Relaxed structures: P4/mmm CoPt(101) on F-43m BAs(110)

5 cells of CoPt(101) on 4 of BAs(110), with [10-1] along [001]; the film is strained by +4.5% and +1.2% in the plane and −3.2% along its normal. The learned potential PET-MAD placed the film on the substrate, for up to three pairs of terminations. DFT then relaxed up to 6 Å on each side of the interface, with the rest of the substrate held and the rest of the film rigid, and the same atoms of each slab alone.

The strained slab of P4/mmm CoPt(101) alone (30 Co and 30 Pt atoms), relaxed in r2SCAN+rVV10:
60
Lattice="0 4.7805 0 -13.5212 0 0 0 0 24" pbc="T T F"
Pt -11.159 2.12 6.696
Pt -8.454 2.12 6.696
Pt -5.75 2.12 6.696
Pt -3.046 2.12 6.696
Pt -0.342 2.12 6.696
Co -12.487 4.388 6.772
Co -9.783 4.388 6.772
Co -7.079 4.388 6.772
Co -4.374 4.388 6.772
Co -1.67 4.388 6.772
Pt -11.161 0.421 8.817
Pt -8.456 0.421 8.817
Pt -5.752 0.421 8.817
Pt -3.048 0.421 8.817
Pt -0.344 0.421 8.817
Co -12.516 2.773 8.811
Co -9.812 2.773 8.811
Co -7.108 2.773 8.811
Co -4.403 2.773 8.811
Co -1.699 2.773 8.811
Co -12.513 1.187 10.932
Co -9.809 1.187 10.932
Co -7.105 1.187 10.932
Co -4.401 1.187 10.932
Co -1.696 1.187 10.932
Pt -11.159 3.589 10.933
Pt -8.454 3.589 10.933
Pt -5.75 3.589 10.933
Pt -3.046 3.589 10.933
Pt -0.342 3.589 10.933
Pt -11.158 1.961 13.05
Pt -8.454 1.961 13.05
Pt -5.75 1.961 13.05
Pt -3.046 1.961 13.05
Pt -0.341 1.961 13.05
Co -12.51 4.351 13.05
Co -9.806 4.351 13.05
Co -7.102 4.351 13.05
Co -4.398 4.351 13.05
Co -1.693 4.351 13.05
Pt -11.158 0.329 15.15
Pt -8.454 0.329 15.15
Pt -5.75 0.329 15.15
Pt -3.046 0.329 15.15
Pt -0.341 0.329 15.15
Co -12.51 2.719 15.15
Co -9.806 2.719 15.15
Co -7.102 2.719 15.15
Co -4.398 2.719 15.15
Co -1.693 2.719 15.15
Co -12.51 1.087 17.25
Co -9.806 1.087 17.25
Co -7.102 1.087 17.25
Co -4.398 1.087 17.25
Co -1.693 1.087 17.25
Pt -11.158 3.477 17.25
Pt -8.454 3.477 17.25
Pt -5.75 3.477 17.25
Pt -3.046 3.477 17.25
Pt -0.341 3.477 17.25
